Relaxed structures from a DFT study of gaseous MoO(Me-amd); name: (N,N'-dimethylacetamidinato)oxomolybdenum

They can include metastable forms and fragments. An ion may have rearranged or come apart. Learned potentials proposed many of the starting structures.

The neutral form of Mo(O)(Me-amd) (4 C, 9 H, 1 Mo, 2 N and 1 O atoms, quartet), relaxed in ωB97X-D3(BJ):
17
pbc="F F F"
Mo -1.544 -1.82 -0.445
O -2.347 -2.853 -1.504
C 1.779 -1.682 0.105
N 0.478 -1.169 -0.269
C 0.094 0.088 -0.066
C 0.943 1.166 0.548
N -1.175 0.28 -0.424
C -1.864 1.532 -0.202
H 1.828 -2.746 -0.167
H 2.592 -1.166 -0.434
H 1.974 -1.605 1.189
H 0.525 1.454 1.525
H 0.929 2.061 -0.092
H 1.981 0.844 0.688
H -1.927 1.801 0.869
H -2.889 1.448 -0.586
H -1.376 2.366 -0.736

The cation of Mo(O)(Me-amd) (4 C, 9 H, 1 Mo, 2 N and 1 O atoms, charge +1, singlet), relaxed in ωB97X-D3(BJ):
17
pbc="F F F"
Mo -2.351 0.239 -0.048
O -3.16 -0.952 -0.8
C -0.028 1.244 -2.13
N -0.588 0.678 -0.911
C 0.122 0.124 0.08
C 1.609 0.096 0.184
N -0.735 -0.4 0.966
C -0.355 -1.196 2.124
H 0.59 0.504 -2.659
H -0.85 1.543 -2.792
H 0.581 2.136 -1.91
H 1.932 0.12 1.233
H 2.063 0.932 -0.363
H 1.973 -0.845 -0.262
H 0.249 -2.065 1.822
H -1.264 -1.563 2.617
H 0.213 -0.594 2.85

The anion of Mo(O)(Me-amd) (4 C, 9 H, 1 Mo, 2 N and 1 O atoms, charge -1, triplet), relaxed in ωB97X-D3(BJ):
17
pbc="F F F"
Mo -1.841 -1.47 -0.497
O -3.37 -2.085 -0.968
C 0.67 -0.154 -2.319
N -0.314 -0.113 -1.264
C -0.004 0.24 -0.023
C 1.384 0.64 0.416
N -1.025 0.078 0.809
C -0.89 0.265 2.234
H 0.194 -0.562 -3.222
H 1.057 0.855 -2.57
H 1.534 -0.806 -2.085
H 1.942 -0.272 0.694
H 1.352 1.302 1.293
H 1.931 1.144 -0.393
H -0.102 -0.368 2.685
H -1.84 -0.015 2.712
H -0.679 1.321 2.5
